Relaxed structures: GaSb/Cd0.8125Mg0.1875Se on GaSb(110)

Each layer is strained to the substrate's lattice, and an alloy is one quasirandom cell.

A superlattice of the two layers (Cd26Ga32Mg6Sb32Se32), relaxed in r2SCAN:
128
Lattice="8.6394 0 0 0 12.218 0 0 0 34.3928" pbc="T T T"
Sb 6.483 4.672 1.01
Ga 4.328 0.133 1.097
Ga 8.634 0.138 1.106
Sb 2.161 4.742 1.105
Ga 4.35 6.205 1.094
Ga 8.613 6.212 1.101
Sb 6.482 10.842 1.098
Sb 2.161 10.858 1.086
Sb 4.327 1.745 3.204
Sb 8.635 1.741 3.216
Ga 6.482 3.286 3.24
Sb -0.001 7.838 3.199
Sb 4.325 7.841 3.188
Ga 2.16 3.261 3.271
Ga 2.161 9.37 3.256
Ga 6.483 9.37 3.273
Ga 0.002 0.196 5.372
Ga 4.32 0.198 5.361
Sb 2.161 4.784 5.423
Sb 6.48 4.786 5.41
Ga 0.001 6.311 5.369
Ga 4.32 6.312 5.358
Sb 2.161 10.886 5.416
Sb 6.48 10.891 5.425
Sb 0.001 1.728 7.533
Sb 4.319 1.726 7.529
Sb 0.001 7.838 7.533
Sb 4.32 7.835 7.529
Ga 2.161 3.254 7.577
Ga 6.478 3.254 7.567
Ga 2.162 9.363 7.576
Ga 6.479 9.361 7.579
Ga 0 0.2 9.689
Ga 4.32 0.2 9.689
Sb 2.16 4.782 9.736
Sb 6.479 4.781 9.731
Ga 0 6.308 9.688
Ga 4.32 6.308 9.688
Sb 2.16 10.891 9.735
Sb 6.479 10.891 9.736
Sb -0.001 1.732 11.843
Sb 4.319 1.731 11.845
Sb -0.001 7.84 11.843
Sb 4.319 7.839 11.845
Ga 2.16 3.257 11.903
Ga 6.478 3.258 11.902
Ga 2.16 9.366 11.904
Ga 6.478 9.366 11.904
Ga 4.319 0.216 14.002
Ga 8.638 0.217 13.998
Ga 4.319 6.323 14.002
Ga 8.638 6.324 13.998
Sb 2.159 4.797 14.062
Sb 6.479 4.795 14.066
Sb 2.159 10.906 14.065
Sb 6.479 10.906 14.063
Sb 0 1.685 16.176
Sb 4.318 1.685 16.181
Ga 2.159 3.187 16.169
Ga 6.478 3.185 16.176
Sb 4.319 7.795 16.18
Sb 8.638 7.795 16.174
Ga 2.159 9.294 16.172
Ga 6.478 9.295 16.169
Se 2.162 4.427 18.316
Se 6.474 4.423 18.33
Cd 4.32 6.029 18.304
Cd 8.636 6.019 18.29
Se 2.161 10.525 18.326
Se 6.475 10.531 18.318
Cd 0 12.122 18.288
Cd 4.316 12.132 18.301
Se 8.637 1.34 20.528
Cd 2.178 2.834 20.469
Cd 6.459 2.841 20.496
Se 8.634 7.438 20.542
Cd 2.174 8.939 20.493
Cd 6.459 8.942 20.477
Se 4.319 1.282 20.586
Se 4.32 7.385 20.598
Se 2.213 4.422 22.6
Se 6.423 10.541 22.601
Se 2.211 10.552 22.612
Se 6.421 4.374 22.677
Mg 4.331 5.877 22.668
Cd 8.623 5.862 22.67
Mg 4.321 12.02 22.674
Cd 8.633 12.011 22.676
Se 4.379 1.33 24.737
Cd 2.182 2.834 24.725
Mg 6.466 2.843 24.745
Se 4.32 7.389 24.739
Cd 2.177 8.955 24.73
Cd 6.461 8.956 24.725
Se 8.591 1.389 24.79
Se 8.638 7.447 24.79
Se 6.475 4.331 26.841
Se 2.165 4.371 26.888
Cd 4.333 5.899 26.933
Cd 8.628 5.887 26.936
Se 2.165 10.495 26.889
Se 6.477 10.485 26.89
Cd 4.326 12.036 26.923
Cd 8.637 12.027 26.926
Cd 2.176 2.84 29.039
Cd 6.463 2.852 29.031
Cd 2.175 8.944 29.034
Cd 6.464 8.952 29.041
Se 4.322 1.285 29.133
Se 8.637 1.336 29.093
Se 4.325 7.381 29.132
Se 8.634 7.428 29.093
Se 2.218 4.426 31.158
Se 6.422 4.388 31.201
Mg 4.326 5.885 31.222
Cd 8.635 5.863 31.241
Se 2.214 10.533 31.157
Se 6.419 10.539 31.16
Cd 0 11.981 31.235
Mg 4.313 12.004 31.218
Se 4.354 1.355 33.307
Mg 6.466 2.862 33.256
Se 4.32 7.432 33.315
Se 8.615 1.414 33.357
Cd 2.185 2.966 33.387
Se -0.001 7.492 33.363
Cd 2.182 9.059 33.381
Cd 6.457 9.061 33.379
